Relaxed structures: amorphous SiO2/HfO2 with an oxide layer of 50% Ac and 50% Pm

Each slab has the added oxide between SiO2 below and HfO2 above. Learned potentials melted, quenched and relaxed it. DFT then relaxed only its middle, for up to 12 steps.

A slab (Ac4Hf24O108Pm4Si24), relaxed in r2SCAN:
164
Lattice="10.5 0 0 0 10.5 0 0 0 30" pbc="T T F"
O 5.676 0.878 5.31
O 5.989 3.707 5.442
O 4.788 8.552 5.526
O 7.83 5.786 5.718
O 5.156 6.067 6.073
Si 5.198 10.013 6.129
Si 5.959 2.256 6.192
Si 6.423 5.077 6.218
O -0.001 6.681 6.165
O 2.629 6.923 6.205
Si 4.192 7.309 6.432
O 2.158 2.069 6.587
O 1.403 4.589 6.582
Si 8.938 6.659 6.573
O 8.448 8.192 6.566
O 8.978 0.225 6.801
O 7.445 2.252 6.816
O 3.774 10.405 6.798
Si 1.363 6.176 6.905
O 10.113 2.678 7.108
O 6.44 9.789 7.151
O 4.737 2.256 7.293
Si 1.163 3.161 7.268
Si 3.377 1.341 7.382
Si 8.837 1.728 7.413
Si 8.029 9.513 7.358
O 6.666 4.734 7.813
O 4.245 7.67 8.03
O 8.926 6.031 8.083
O 1.363 6.406 8.533
O 6.693 7.176 8.653
O 1.645 3.34 8.824
Si 7.486 5.762 8.767
O 2.813 1.052 8.88
O 8.643 1.626 9.021
O 8.263 9.516 8.969
Si 5.213 7.354 9.27
Si 1.225 5.014 9.544
Si 8.905 0.225 9.826
O 4.756 6.007 10.023
O 7.592 4.929 10.145
O 10.465 0.102 10.165
Si 3.23 1.204 10.448
O 10.332 5.133 10.415
O 5.42 8.511 10.361
O 4.248 2.47 10.656
O 2.323 5.331 10.664
O 3.81 10.31 11.049
Si 3.679 5.969 11.233
O 8.143 0.175 11.283
O 1.886 1.498 11.306
Si 7.708 3.994 11.456
Si 0.78 0.317 11.585
O 8.612 2.665 11.575
Si 4.475 8.947 11.625
O 9.245 7.361 11.821
O 3.539 7.512 11.806
Si 9.803 5.859 11.851
Si 4.714 3.242 12.023
O 6.295 3.52 12.006
O 1.365 9.463 12.098
O 4.127 4.775 12.227
Si 8.664 1.282 12.445
O 8.47 4.994 12.5
O 10.257 1.04 12.65
Pm 7.723 8.803 12.913
O 5.37 9.216 12.915
O 0.421 5.588 12.962
O 4.174 2.427 13.263
O 7.858 0.895 13.746
Ac 1.272 7.828 13.788
Ac 2.037 3.87 14.004
O 2.923 5.961 14.53
O 9.419 8.977 14.523
O 7.419 7.398 14.756
Pm 4.226 0.801 14.857
O 2.565 9.636 14.88
Pm 8.08 5.046 14.989
O 2.562 2.058 15.539
O 6.004 4.83 15.588
Si 8.687 8.011 15.611
O 9.603 6.669 15.85
O 5.959 1.655 16.013
O 0.901 4.396 16.102
O 1.85 7.638 16.395
Si 2.563 9.131 16.41
O 8.208 3.468 16.528
Ac 4.199 6.253 16.473
Ac 8.266 0.953 16.565
O 4.181 8.977 16.747
O 8.279 8.828 16.925
Hf 5.947 3.389 17.046
Hf 0.636 6.05 17.187
O 4.069 3.858 17.313
O 1.721 9.979 17.464
Pm 1.955 2.867 17.556
O 9.984 2.186 18.238
O 2.313 5.673 18.266
O 7.005 2.272 18.444
O 6.848 4.896 18.446
O 3.85 0.662 18.498
O 10.033 5.011 18.532
O 10.315 7.548 18.526
O 6.74 10.283 18.554
Hf 4.833 9.382 18.74
Hf 8.55 3.61 18.84
O 9.936 10.094 18.932
O 6.207 7.757 18.99
Hf 8.22 8.865 19.08
O 3.267 8.11 19.207
Hf 1.222 8.945 19.165
O 1.667 2.196 19.809
Hf 10.349 1.219 20.084
Hf 6.656 6.079 20.073
Hf 6.729 1.171 20.206
Hf 2.856 6.245 20.191
Hf 10.14 6.207 20.241
Hf 3.447 1.329 20.317
O 8.382 7.329 20.318
O 8.558 2.21 20.406
O 5.075 2.354 20.472
O 4.762 5.514 20.496
O 8.392 4.845 20.602
O 1.233 7.492 20.608
O 4.895 10.172 20.649
O 1.416 10.282 20.64
O 1.332 4.971 20.706
O 8.12 10.093 20.7
O 3.109 0.857 22.319
O 6.608 0.86 22.319
O 10.101 0.861 22.32
O 3.11 6.106 22.318
O 6.607 6.109 22.318
O 10.101 6.11 22.319
O 3.113 3.581 22.51
O 6.613 3.583 22.515
O 10.113 3.585 22.516
O 3.114 8.831 22.511
O 6.614 8.834 22.516
O 10.112 8.835 22.516
Hf 1.363 4.697 22.802
Hf 4.863 4.698 22.802
Hf 8.362 4.7 22.805
Hf 1.364 9.947 22.803
Hf 4.864 9.948 22.804
Hf 8.362 9.951 22.807
Hf 3.113 2.111 23.902
Hf 6.613 2.113 23.905
Hf 10.112 2.114 23.905
Hf 3.114 7.36 23.901
Hf 6.613 7.361 23.904
Hf 10.112 7.364 23.904
O 1.36 0.818 24.272
O 4.863 0.818 24.275
O 8.358 0.821 24.279
O 1.365 3.259 24.329
O 4.861 3.26 24.329
O 8.364 3.263 24.331
O 1.36 6.068 24.27
O 4.863 6.067 24.274
O 8.358 6.07 24.277
O 1.365 8.509 24.328
O 4.862 8.509 24.33
O 8.364 8.512 24.331

A slab (Ac4Hf24O108Pm4Si24), relaxed in r2SCAN:
164
Lattice="10.5 0 0 0 10.5 0 0 0 29" pbc="T T F"
O 1.223 1.496 5.217
O 0.797 4.043 5.21
O 8.543 4.627 5.186
O 10.306 6.548 5.208
O 5.775 4.204 5.446
O 3.434 2.932 5.501
O 0.224 9.252 5.545
Si 10.056 5 5.69
Si 1.808 2.898 5.826
Si 1.114 0.074 5.998
Si 7.151 4.893 6.01
O 6.842 6.506 6.042
O 2.092 7.518 6.038
Si 0.482 7.724 6.09
O 2.669 10.062 6.051
O 4.549 8.046 6.348
Si 4.738 3.371 6.404
Si 3.081 8.616 6.685
Si 5.918 7.465 6.979
O 5.706 2.26 7.174
O 10.038 4.964 7.321
O 0.391 0.531 7.366
O 1.788 3.089 7.463
O 7.397 4.171 7.456
O 6.677 8.809 7.46
O 8.363 1.619 7.551
O 4.088 4.281 7.6
O 0.072 7.45 7.665
Si 7.131 2.637 7.941
Si 9.507 0.617 8.174
Si 2.647 4.184 8.335
O 1.87 5.605 8.325
Si 0.286 5.98 8.346
O 5.611 6.534 8.271
O 2.691 8.867 8.251
O 8.942 9.605 8.278
Si 7.537 9.067 8.806
O 6.902 2.577 9.547
O 9.775 1.22 9.631
O 7.618 7.624 9.642
Si 6.076 6.939 9.739
O 2.941 3.657 9.812
Si 2.728 9.458 9.792
O 6.826 10.124 9.771
O 10.299 5.882 9.875
O 1.77 0.293 10.101
O 4.103 10.196 10.216
O 5.19 8.12 10.291
O 6.077 5.574 10.563
Si 5.568 9.761 10.815
O 9.851 3.537 10.857
O 2.173 8.375 10.917
Si 9.633 1.968 11.025
Si 6.744 2.147 11.095
Si 10.425 5.01 11.27
Si 2.783 3.841 11.395
O 5.692 1.011 11.509
Si 1.821 0.932 11.593
O 8.199 1.652 11.703
O 1.493 4.756 11.7
O 2.646 2.296 11.941
O 0.259 1.303 12.004
O 6.451 3.463 12.002
Si 5.683 4.901 11.975
O 4.077 4.538 12.091
O 6.143 9.213 12.237
O 9.627 5.737 12.421
Ac 8.227 7.726 12.549
Si 1.821 8.637 12.519
O 2.22 10.282 12.683
O 0.248 8.589 12.985
O 6.3 5.795 13.136
O 2.596 7.743 13.601
Pm 6.11 0.304 13.869
O 8.157 9.94 14.215
Ac 0.099 0.39 14.586
O 0.687 3.011 14.642
O 5.56 2.411 14.777
O 8.659 7.142 14.83
Ac 7.117 4.293 14.967
Pm 0.581 7.029 15.139
O 5.869 8.863 15.101
Ac 3.238 3.151 15.402
O 2.3 0.933 15.516
Pm 3.993 7.584 15.527
O 2.256 5.676 15.832
Hf 7.75 8.612 15.822
O 5.409 5.662 15.903
Si 10.374 3.32 15.99
O 9.504 4.712 15.998
O 9.373 2.028 16.227
O 1.737 8.786 16.248
O 9.51 9.498 16.463
Hf 2.39 10.459 17.248
O 0.939 3.496 17.252
O 4.221 9.424 17.327
O 7.518 7.123 17.475
O 7.143 9.704 17.5
O 3.893 1.541 17.647
O 3.819 4.241 17.635
O 7.255 4.476 17.593
O 0.299 6.526 17.564
O 3.811 6.821 17.733
Hf 8.927 0.472 17.811
O 7.171 1.673 17.765
Hf 2.126 5.515 17.946
Hf 5.475 5.494 17.949
Hf 8.983 5.642 17.926
O 0.504 0.741 17.962
Hf 5.552 0.349 18.128
O 9.288 4.057 19.083
Pm 0.38 8.387 19.068
O 2.353 9.462 19.124
Hf 0.514 2.602 19.172
Hf 7.387 3.051 19.208
Hf 3.873 8.218 19.23
Hf 7.342 8.267 19.234
Hf 3.789 2.899 19.253
O 8.923 9.517 19.284
O 2.015 4.089 19.413
O 5.58 4.057 19.427
O 5.597 9.397 19.544
O 9.098 1.645 19.597
O 2.188 6.823 19.625
O 5.688 6.819 19.568
O 8.945 6.814 19.628
O 2.188 1.609 19.737
O 5.54 1.579 19.724
O 0.357 2.73 21.331
O 3.863 2.726 21.326
O 7.368 2.726 21.326
O 0.366 7.982 21.34
O 3.873 7.981 21.331
O 7.367 7.979 21.335
O 0.362 0.201 21.532
O 3.863 0.201 21.525
O 7.367 0.198 21.527
O 0.364 5.456 21.529
O 3.867 5.453 21.517
O 7.366 5.452 21.526
Hf 2.113 1.318 21.814
Hf 5.615 1.315 21.809
Hf 9.113 1.318 21.815
Hf 2.117 6.572 21.816
Hf 5.617 6.57 21.814
Hf 9.114 6.571 21.822
Hf 0.363 3.983 22.916
Hf 3.865 3.983 22.908
Hf 7.364 3.979 22.912
Hf 0.364 9.234 22.925
Hf 3.866 9.232 22.918
Hf 7.365 9.231 22.922
O 2.113 2.691 23.282
O 5.616 2.687 23.278
O 9.111 2.688 23.289
O 2.118 5.131 23.338
O 5.612 5.129 23.338
O 9.112 5.13 23.346
O 2.123 7.94 23.29
O 5.616 7.937 23.291
O 9.114 7.939 23.297
O 2.114 10.383 23.346
O 5.614 10.381 23.342
O 9.112 10.382 23.35

A slab (Ac4Hf24O108Pm4Si24), relaxed in r2SCAN:
164
Lattice="10.5 0 0 0 10.5 0 0 0 30" pbc="T T F"
O 5.078 5.465 5.422
O 4.267 8.167 5.368
O 4.216 2.88 5.496
O 3.462 0.288 5.611
O 9.48 2.924 5.808
O 1.594 2.156 5.89
O 6.843 3.628 5.861
Si 5.203 6.975 6.047
O 1.657 8.867 6.007
Si 5.261 3.991 6.122
O 6.788 7.422 6.15
Si 3.259 9.254 6.118
O 10.28 0.239 6.243
Si 3.172 1.799 6.167
O 8.656 5.58 6.331
Si 0.085 1.847 6.439
Si 8.335 3.964 6.435
O 9.494 8.159 6.379
Si 0.212 9.227 6.731
Si 8.275 7.118 6.811
O 4.516 6.729 7.487
O 4.916 3.97 7.734
O 3.715 9.208 7.689
O 3.427 1.845 7.778
O 0.013 2.103 8.041
O 8.313 3.641 8.016
O 0.502 9.185 8.349
O 8.092 7.309 8.431
Si 3.869 7.798 8.486
Si 4.4 2.756 8.707
Si 9.313 2.744 8.909
O 2.362 7.375 8.914
O 5.733 1.923 9.102
O 8.349 1.472 9.365
Si 1.108 8.221 9.464
O 6.41 9.958 9.622
O 4.771 7.946 9.792
Si 6.863 1.04 9.901
Si 8.758 7.155 9.928
O 10.393 7.263 9.928
O 3.748 3.314 10.066
O 9.871 3.617 10.128
O 8.315 5.711 10.423
O 2.048 1.384 10.638
Si 5.323 9.24 10.591
O 1.554 9.179 10.717
O 4.032 10.162 10.964
Si 2.698 2.78 11.196
Si 9.056 4.505 11.237
O 8.368 8.197 11.18
Si 2.471 10.453 11.285
O 1.679 3.99 11.431
O 6.72 1.132 11.467
O 8.01 3.659 12.008
O 5.908 8.561 11.969
O 10.099 5.237 12.268
O 1.91 6.46 12.51
Si 7.393 8.243 12.492
O 3.441 2.482 12.594
Si 1.171 5.019 12.571
Ac 5.941 2.962 12.694
O 2.069 10.421 12.836
O 5.55 5.516 13.106
Pm 0.896 8.395 13.135
O 7.709 6.921 13.444
O 7.698 9.352 13.659
O 1.494 4.469 14.073
Si 6.764 5.745 14.11
O 6.053 1.099 14.188
Si 7.243 0.155 14.547
Ac 3.589 6.116 14.452
Pm 2.723 1.494 14.57
O 2.515 8.287 14.599
O 7.383 4.354 14.697
O 8.677 0.832 14.839
O 10.211 7.923 15.025
O 0.739 0.457 15.41
O 4.634 3.842 15.425
O 6.257 6.372 15.573
Si 9.785 0.773 16.024
Pm 8.238 7.814 16.029
O 6.7 10.035 16.046
O 4.143 0.7 16.163
O 2.09 2.675 16.373
Hf 6.21 4.146 16.421
Ac 0.661 4.458 16.391
Ac 1.381 8.714 16.571
Si 5.656 0.646 16.722
O 9.574 2.205 16.81
O 2.725 6.24 16.761
O 6.269 2.162 16.921
O 9.103 5.921 16.947
O 9.481 9.962 17.021
Pm 3.593 2.474 17.94
O 4.992 4.583 18.116
O 5.257 0.254 18.307
O 7.529 4.253 18.464
O 2.471 0.39 18.575
O 2.307 4.401 18.575
Hf 3.602 6.077 18.607
O 4.941 7.792 18.55
O 7.739 7.836 18.6
O 10.238 7.821 18.589
O 7.724 0.688 18.706
Hf 8.736 2.49 18.665
O 2.442 7.924 18.747
Hf 8.981 6.035 18.927
O 10.096 4.04 18.96
Hf 3.849 9.422 19.123
Hf 9.047 9.595 19.079
O 10.128 1.186 19.336
O 5.191 2.475 19.991
Hf 6.198 4.249 20.061
Hf 6.316 7.691 20.126
Hf 1.3 0.669 20.204
Hf 6.344 0.795 20.167
Hf 1.191 4.378 20.201
Hf 1.059 7.749 20.216
O 5.14 5.965 20.275
O 10.435 6.054 20.391
O 0.019 9.494 20.452
O 5.226 9.515 20.542
O 2.103 2.517 20.578
O 7.724 2.541 20.584
O 2.466 6.028 20.564
O 7.661 5.993 20.561
O 2.53 9.481 20.725
O 7.735 9.479 20.651
O 1.286 0.755 22.298
O 6.535 0.752 22.299
O 1.286 4.253 22.3
O 6.533 4.254 22.3
O 6.536 7.75 22.297
O 1.285 7.754 22.297
O 3.813 0.754 22.499
O 9.065 0.751 22.498
O 9.063 4.248 22.499
O 3.813 4.257 22.498
O 3.814 7.755 22.496
O 9.064 7.752 22.496
Hf 2.703 2.505 22.783
Hf 7.952 2.5 22.784
Hf 2.702 6.006 22.783
Hf 7.953 6.001 22.783
Hf 2.703 9.503 22.783
Hf 7.954 9.502 22.783
Hf 0.041 0.75 23.886
Hf 5.288 0.752 23.885
Hf 0.039 4.249 23.886
Hf 5.288 4.254 23.887
Hf 0.038 7.75 23.884
Hf 5.291 7.752 23.885
O 1.337 2.501 24.256
O 4.143 2.506 24.311
O 6.583 2.502 24.255
O 9.395 2.499 24.311
O 1.337 6.004 24.257
O 4.146 6.006 24.31
O 6.587 6.005 24.257
O 9.396 6 24.308
O 1.337 9.502 24.256
O 4.145 9.503 24.31
O 6.585 9.505 24.255
O 9.395 9.5 24.31

A slab (Ac4Hf24O108Pm4Si24), relaxed in r2SCAN:
164
Lattice="10.5 0 0 0 10.5 0 0 0 30" pbc="T T F"
O 6.141 0.869 5.38
O 4.824 8.987 5.501
O 6.362 3.542 5.607
O 5.346 5.989 5.559
O 8.602 1.873 5.667
O 3.577 0.885 6.001
Si 7.016 2.098 6.007
Si 4.957 0.007 6.108
O 0.947 1.643 6.141
O 10.083 3.88 6.13
O 1.465 5.712 6.235
O 9.335 6.486 6.191
Si 5.143 7.518 6.168
Si 9.977 2.309 6.476
Si 5.979 4.816 6.537
O 6.708 7.78 6.649
Si 10.425 5.354 6.687
Si 2.174 0.802 6.821
O 1.809 9.721 6.793
O 3.753 7.246 7.032
Si 7.979 6.825 7.067
O 7.331 5.355 7.256
Si 2.366 6.455 7.385
O 6.782 2.084 7.62
O 5.356 10.391 7.706
O 5.014 4.557 7.817
O 1.222 7.476 7.931
O 9.706 1.882 8.023
Si 1.21 9.049 8.14
O 10.347 5.186 8.302
O 2.41 1.189 8.417
O 8.545 7.534 8.386
O 10.334 9.829 8.416
Si 6.513 0.741 8.477
O 2.702 5.34 8.512
O 7.905 10.429 8.496
Si 9.359 0.531 8.857
Si 4.13 4.897 9.133
O 2.22 9.354 9.387
Si 2.444 0.406 9.841
Si 0.224 5.491 9.896
O 4.547 6.236 9.883
O 6.185 1.16 9.969
Si 8.38 7.142 10.009
O 4.052 3.576 10.067
O 1.09 6.823 10.314
O 9.302 0.931 10.402
O 9.211 5.81 10.392
O 3.866 0.381 10.569
O 6.906 6.842 10.629
Pm 4.636 8.23 10.82
O 9.009 8.411 10.825
O 1.351 0.927 10.897
O 0.821 4.339 10.927
Si 5.282 0.829 11.264
Si 10.369 0.926 11.592
Si 4.401 3.566 11.657
Si 1.667 7.256 11.799
O 2.704 8.451 11.886
O 5.35 4.78 12.025
O 5.757 10.041 12.048
O 5.189 2.21 12.086
Si 6.388 6.064 12.097
O 2.409 5.931 12.345
Si 9.593 8.54 12.332
O 2.97 3.447 12.434
Si 1.697 4.48 12.357
O 10.226 10.037 12.468
O 10.216 2.063 12.665
O 5.495 7.277 12.688
O 0.305 7.53 12.664
O 7.657 5.45 12.808
O 8.444 8.229 13.427
Pm 9.103 3.928 13.649
O 0.859 4.338 13.703
O 3.751 0.819 14.273
Ac 1.44 0.934 14.513
Ac 5.283 9.282 14.477
Si 8.536 7.432 14.86
O 9.096 5.911 15.033
O 10.145 2.666 15.41
O 7.541 3.569 15.527
O 7.014 7.226 15.462
Ac 4.76 2.397 15.752
O 9.351 8.403 15.83
O 5.945 0.467 16.135
O 1.992 6.588 16.116
O 3.674 9.021 16.133
O 2.36 2.298 16.281
Hf 7.389 5.421 16.396
Ac 1.187 4.479 16.479
O 1.05 9.885 16.681
O 5.502 4.949 16.844
O 8.643 0.587 16.941
Hf 8.861 2.53 16.892
Hf 2.353 8.146 17.116
O 9.09 4.715 17.371
Hf 9.622 9.476 17.456
Pm 1.897 0.944 18.203
O 0.022 2.443 18.212
Pm 6.396 0.379 18.285
O 7.265 2.544 18.272
O 4.177 1.541 18.425
O 3.824 7.2 18.384
O 0.118 7.586 18.356
O 7.275 6.338 18.516
O 7.915 9.059 18.565
O 3.454 4.263 18.7
Hf 4.958 5.535 18.651
Hf 9.481 5.873 18.979
O 0.659 4.882 19.195
O 2.413 9.315 19.172
O 10.478 10.148 19.264
O 5.592 9.291 19.822
Hf 4.038 2.812 19.956
O 5.64 4.221 20.034
Hf 7.146 7.924 19.955
Hf 0.125 3.15 20.097
Hf 3.866 8.27 20.097
Hf 0.566 8.492 20.106
Hf 7.337 3.107 20.177
O 8.878 4.45 20.261
O 2.029 2.142 20.381
O 5.43 6.844 20.506
O 9.134 7.312 20.523
O 5.749 1.733 20.594
O 9.03 1.908 20.612
O 2.107 7.239 20.665
O 0.327 3.031 22.229
O 3.82 3.034 22.227
O 7.328 3.031 22.226
O 0.326 8.281 22.224
O 3.821 8.283 22.224
O 7.328 8.281 22.221
O 0.33 0.505 22.419
O 3.829 0.508 22.418
O 7.33 0.506 22.42
O 0.331 5.753 22.42
O 3.828 5.757 22.419
O 7.33 5.755 22.413
Hf 2.078 1.625 22.712
Hf 5.58 1.623 22.71
Hf 9.081 1.623 22.711
Hf 2.079 6.874 22.71
Hf 5.581 6.873 22.705
Hf 9.081 6.872 22.707
Hf 0.33 4.288 23.813
Hf 3.829 4.291 23.81
Hf 7.331 4.289 23.806
Hf 0.329 9.536 23.809
Hf 3.828 9.54 23.808
Hf 7.33 9.536 23.807
O 2.08 0.189 24.238
O 5.579 0.187 24.237
O 9.08 0.186 24.238
O 2.078 2.998 24.183
O 5.578 2.999 24.178
O 9.08 2.996 24.182
O 2.082 5.44 24.24
O 5.582 5.439 24.234
O 9.078 5.438 24.236
O 2.076 8.247 24.18
O 5.579 8.247 24.173
O 9.078 8.244 24.176

A slab (Ac4Hf24O108Pm4Si24), relaxed in r2SCAN:
164
Lattice="10.5 0 0 0 10.5 0 0 0 30" pbc="T T F"
O 1.266 4.502 5.445
O 9.204 5.132 5.622
O 0.423 7.21 5.553
O 2.024 1.841 5.77
O 6.231 4.824 5.809
O 1.295 9.807 5.838
O 7.524 7.031 5.878
Si 0.225 5.643 6.009
O 9.134 9.117 5.993
O 6.347 9.361 5.959
O 3.734 3.728 6.154
Si 7.704 5.474 6.216
Si 2.143 3.384 6.274
Si 0.193 8.676 6.278
Si 7.675 8.526 6.44
O 3.873 10.435 6.362
Si 2.305 0.413 6.504
Si 4.957 4.532 6.838
Si 5.14 9.681 7.035
O 4.251 5.845 7.476
O 0.579 5.734 7.603
O 1.551 3.405 7.816
O 7.866 5.01 7.765
O 4.654 8.32 7.774
O 0.396 8.59 7.87
O 2.048 0.667 8.087
O 5.615 3.677 8.055
O 7.579 8.41 8.065
O 5.914 10.472 8.236
O 7.849 2.363 8.504
Si 7.139 3.821 8.584
Si 4.088 7.032 8.564
Si 1.022 4.642 8.727
O 2.556 7.418 8.914
Si 7.001 9.549 9.06
Si 1.189 8.236 9.218
O 8.266 10.456 9.497
Si 2.204 0.548 9.691
O 10.413 3.924 9.724
O 4.923 6.546 9.822
Si 7.866 1.494 9.861
O 2.049 5.176 9.87
O 1.493 9.613 10.047
O 3.781 0.52 10.127
O 7.165 4.162 10.133
O 1.239 1.687 10.324
O 6.041 9.352 10.379
O 0.607 7.324 10.454
O 6.405 1.413 10.679
O 9.033 2.014 10.848
Si 0.033 2.68 10.783
Si 5.224 0.204 10.911
Si 1.736 6.231 11.086
Si 4.705 6.25 11.404
O 3.152 6.843 11.643
O 4.706 4.776 12
O 5.891 7.083 12.103
Ac 6.762 3.656 12.337
O 0.274 3.023 12.367
O 0.98 5.69 12.37
O 4.878 0.132 12.461
O 8.264 5.887 12.538
Pm 10.275 8.926 12.799
O 2.23 1.316 13.147
Si 7.203 7.01 13.086
O 7.853 8.501 13.174
O 10.173 0.562 13.279
Si 0.725 1.768 13.456
O 1.875 8.916 13.453
Hf 9.973 5.349 13.655
Hf 3.359 10.229 13.792
O 10.012 7.16 14.333
O 8.582 4.043 14.415
O 4.407 8.585 14.376
O 6.513 2.408 14.527
O 6.614 6.621 14.56
Ac 2.985 6.717 14.604
O 0.667 2.478 14.906
Pm 6.467 9.038 15.052
O 0.892 5.05 15.158
Si 7.736 3.064 15.411
O 3.83 0.532 15.571
O 8.802 1.969 15.954
Si 0.994 3.625 15.993
Pm 4.74 2.563 16.194
O 4.271 5.042 16.304
O 2.011 7.925 16.309
O 7.209 0.095 16.625
O 2.453 3.378 16.628
O 6.938 3.786 16.606
Ac 10.217 7.398 16.829
O 7.753 7.965 16.785
Si 8.663 0.725 16.928
Pm 6.375 5.998 16.894
O 9.863 10.111 16.895
O 10.415 3.848 17.182
O 5.329 8.366 17.172
Ac 3.184 9.523 17.697
Hf 3.334 4.552 18.214
Hf 6.79 9.218 18.247
O 4.428 2.867 18.487
O 1.585 5.909 18.54
O 5.308 0.186 18.573
O 8.674 1.042 18.56
O 8.84 5.83 18.58
O 1.406 0.75 18.687
O 4.922 5.741 18.675
Hf 0.023 4.544 19.028
O 0.963 8.47 19.024
Hf 10.278 10.058 18.969
O 8.796 8.658 19.181
O 1.875 3.547 19.362
O 6.521 7.927 19.747
O 3.488 8.062 19.887
Hf 5.207 1.567 19.97
O 6.749 2.886 20.018
O 10.036 2.994 20.157
Hf 8.369 6.893 20.199
Hf 1.791 7.054 20.241
Hf 1.491 1.86 20.305
Hf 5.006 6.748 20.334
Hf 8.31 1.92 20.451
O 6.874 0.411 20.701
O 10.273 0.485 20.738
O 3.321 1.074 20.686
O 3.238 5.612 20.695
O 10.342 6.013 20.656
O 6.83 5.712 20.755
O 1.543 3.868 22.298
O 5.047 3.86 22.301
O 8.543 3.863 22.298
O 1.538 9.114 22.297
O 5.045 9.111 22.303
O 8.535 9.114 22.301
O 1.544 1.139 22.499
O 5.044 1.135 22.506
O 8.542 1.139 22.502
O 1.542 6.391 22.483
O 5.041 6.385 22.491
O 8.539 6.388 22.488
Hf 3.292 0.024 22.793
Hf 6.793 0.021 22.794
Hf 10.291 0.024 22.787
Hf 3.289 5.271 22.781
Hf 6.791 5.269 22.781
Hf 10.29 5.273 22.776
Hf 1.544 2.61 23.884
Hf 5.045 2.607 23.888
Hf 8.545 2.61 23.886
Hf 1.54 7.855 23.877
Hf 5.042 7.852 23.881
Hf 8.54 7.853 23.88
O 10.293 3.899 24.249
O 3.293 1.458 24.32
O 6.795 1.456 24.322
O 10.295 1.458 24.314
O 3.291 3.898 24.253
O 6.796 3.897 24.256
O 3.288 6.703 24.307
O 6.79 6.701 24.308
O 10.292 6.703 24.303
O 3.286 9.142 24.255
O 6.789 9.141 24.261
O 10.287 9.144 24.252

A slab (Ac4Hf24O108Pm4Si24), relaxed in r2SCAN:
164
Lattice="10.5 0 0 0 10.5 0 0 0 30" pbc="T T F"
O 4.432 2.27 5.391
O 1.666 3.479 5.508
O 6.175 0.134 5.677
O 9.395 3.806 5.736
O 7.003 2.709 5.809
Si 5.783 1.675 6.119
Si 3.135 2.977 6.125
O 8.606 9.774 6.06
O 6.801 7.912 6.333
O 7.207 5.324 6.351
O 0.163 8.031 6.383
Si 0.353 3.848 6.46
Si 7.929 3.869 6.462
Si 7.053 9.508 6.503
O 0.58 0.2 6.617
O 3.737 4.37 6.69
O 2.503 6.864 6.836
Si 10.016 9.482 6.8
O 2.725 1.775 7.13
O 0.433 5.36 7.077
Si 6.63 6.561 7.238
Si 0.928 6.899 7.289
Si 3.577 5.791 7.435
O 5.041 6.431 7.527
Si 1.262 1.297 7.62
O 0.365 2.667 7.606
O 5.627 1.62 7.753
O 8.175 3.65 8.049
O 6.676 9.743 8.076
O 9.646 9.429 8.368
O 7.392 6.573 8.683
Si 6.426 0.661 8.811
O 0.65 7.372 8.845
O 2.892 5.455 8.867
O 1.536 0.612 9.048
O 7.923 1.244 9.073
Si 8.177 2.829 9.46
Si 10.239 8.538 9.57
O 4.196 7.808 9.807
O 5.435 0.03 9.986
O 9.678 2.675 10.109
Si 3.483 6.31 10.202
Si 7.992 6.713 10.189
O 8.902 8.035 10.339
Si 1.638 0.111 10.535
O 7.125 3.348 10.544
Si 4.492 9.268 10.533
O 9.037 5.539 10.654
O 0.503 9.454 10.678
O 3.069 9.976 10.81
O 4.415 5.252 11.026
O 2.271 6.576 11.214
O 1.335 1.511 11.35
Si 0.046 2.503 11.418
O 6.844 6.74 11.368
O 0.443 4.075 11.836
O 5.219 8.833 11.928
Si 9.738 5.25 12.099
Pm 6.091 4.251 12.324
O 9.729 1.755 12.647
Si 6.01 7.558 12.559
Pm 2.576 5.074 12.745
O 0.033 6.554 12.719
O 3.919 3.267 12.93
O 8.679 4.665 13.14
O 3.29 0.539 13.195
O 5.139 6.428 13.348
O 1.672 8.767 13.287
O 5.787 1.702 13.439
Si 4.177 1.847 13.692
O 6.958 8.221 13.691
Si 0.765 7.511 13.848
Ac 7.482 0.123 14.04
Si 2.277 10.091 14.04
Si 10.46 1.768 14.129
O 0.793 3.107 14.4
O 0.961 0.506 14.463
O 1.721 6.407 14.616
O 10.195 8.152 14.874
O 6.692 4.607 15.042
O 9.204 1.728 15.142
O 3.753 1.991 15.261
O 3.058 9.586 15.352
Pm 9.011 4.177 15.482
Ac 5.987 6.872 15.732
O 6.5 0.892 16.021
O 7.682 9.046 16.334
Pm 1.816 2.459 16.467
Ac 5.557 3.18 16.493
O 3.213 4.285 16.576
O 8.617 6.338 16.628
O 0.462 4.502 16.659
Hf 1.991 5.794 16.651
O 3.557 7.154 16.707
Hf 9.395 8.086 16.718
Hf 3.035 9.002 17.217
O 1.872 0.22 17.617
O 1.131 7.859 17.556
Hf 6.638 10.348 17.632
O 8.162 3.381 17.745
O 5.705 5.581 17.835
O 5.06 8.993 17.924
O 5.311 1.359 18.285
O 8.448 0.543 18.427
O 8.872 8.18 18.686
O 1.785 5.622 18.765
O 1.496 2.46 18.868
Ac 8.362 5.739 19.107
Hf 8.522 2.417 19.407
O 2.984 9.162 19.465
Hf 1.623 0.479 19.562
Hf 4.948 5.387 19.612
Hf 1.483 7.548 19.615
O 6.347 3.928 19.812
O 0.39 9.285 19.838
O 6.767 9.495 19.808
O 9.897 3.843 19.911
O 3.635 3.853 19.864
Hf 1.397 4.095 19.932
Hf 8.895 9.772 19.93
Hf 5.045 2.304 19.952
Hf 5.043 8.634 20.037
O 10.096 1.128 20.294
O 3.512 6.855 20.324
O 6.306 6.865 20.261
O 3.352 1.217 20.415
O 6.923 1.548 20.434
O 10.431 6.587 20.401
O 1.54 5.174 21.973
O 5.039 5.177 21.971
O 8.549 5.175 21.973
O 1.541 10.424 21.972
O 5.043 10.428 21.972
O 8.549 10.424 21.973
O 1.541 2.452 22.168
O 5.037 2.455 22.165
O 8.538 2.452 22.17
O 1.537 7.702 22.172
O 5.037 7.704 22.168
O 8.535 7.701 22.171
Hf 3.289 1.341 22.455
Hf 6.787 1.342 22.457
Hf 10.289 1.339 22.456
Hf 3.286 6.591 22.457
Hf 6.785 6.591 22.459
Hf 10.287 6.589 22.459
Hf 1.54 3.926 23.557
Hf 5.038 3.926 23.556
Hf 8.541 3.926 23.557
Hf 1.538 9.176 23.558
Hf 5.038 9.177 23.557
Hf 8.538 9.175 23.557
O 3.288 5.222 23.93
O 6.789 5.22 23.927
O 10.291 5.22 23.932
O 3.288 10.471 23.928
O 6.79 10.471 23.927
O 10.29 10.469 23.93
O 3.29 2.78 23.982
O 6.786 2.781 23.981
O 10.29 2.78 23.98
O 3.289 8.031 23.983
O 6.784 8.03 23.985
O 10.286 8.029 23.982
